Computed properties of Sc2SiS (R-3m)

The starting structure is a guess, made by putting other elements into a known structure and scaling its cell.

VASP relaxed the cell in r2SCAN, with PBE PAW potentials (Si, S, Sc_sv), a 520 eV cutoff, Gaussian smearing of 0.1 eV. That geometry also served for the hybrid HSE06 (VASP) and RPA@r2SCAN (VASP). A copy was also relaxed with PBEsol (VASP).

Computing times, on virtual CPUs of a shared AMD EPYC server
Method | k-points | One run
r2SCAN (VASP) | 12×12×12 | 4.5 min on 2 CPUs
PBEsol (VASP) | 12×12×12 | 3.5 min on 1 CPU
LAK (VASP) | 12×12×12 | 10 min on 1 CPU
SCAN+rVV10 (VASP) | 12×12×12 | 6 min on 2 CPUs
HSE06 (VASP) | 10×10×10 | 28 min on 16 CPUs
RPA@r2SCAN (VASP) | n/a | 47 min on 16 CPUs
One run is the wall time to compute the 4-atom cell from scratch, at fixed geometry with those k-points, plus any analysis of its bands, orbitals and charges, which differs between methods. HSE06 (VASP) takes its exact exchange from every second k-point along each axis. The RPA's time for a cell covers about twenty starts of its program, on the primitive cell and several k-meshes, which count as one run.

The formation energy's elemental references include the S8 molecule. The RPA's numerical error is about 5 meV per atom in a crystal with a clear gap and 15 in one without, or at times three times that, so it doesn't resolve smaller differences. The Fermi velocity is from interpolated bands, which at times puts it 10 to 20% too low. HSE06 tends to make a metal's bands too wide and its moments too large, so a GGA is often nearer to measurement. The density of states is a broadened average over interpolated bands, and can be 20% or more from the value at the Fermi level itself.

data_Sc2SiS
_symmetry_space_group_name_H-M 'R-3m'
_symmetry_Int_Tables_number 166
_cell_length_a 3.753
_cell_length_b 3.753
_cell_length_c 18.964
_cell_angle_alpha 90
_cell_angle_beta 90
_cell_angle_gamma 120
loop_
_atom_site_label
_atom_site_fract_x
_atom_site_fract_y
_atom_site_fract_z
Si1 0 0 0
S1 0 0 0.5
Sc1 0 0 0.2503

Property | r2SCAN | HSE06 | PBEsol | RPA@r2SCAN
Formation energy (eV/atom) | −1.434 | n/a | −1.339 | −1.382
Volume per atom (Å³) | 19.28 | n/a | 18.39 | n/a
Density of states at E_F (states/eV per atom) | 0.26 | 0.19 | 0.36 | n/a
Mean Fermi velocity (10⁵ m/s) | 4.9 | 6.2 | 4.0 | n/a

It has no band gap in r2SCAN, and the states at the Fermi level are mainly Sc d and Si p. It has none in HSE06 either.

At 0 K, the machine-learned potential SevenNet-l3i5 finds no imaginary vibration in a supercell of 32 atoms.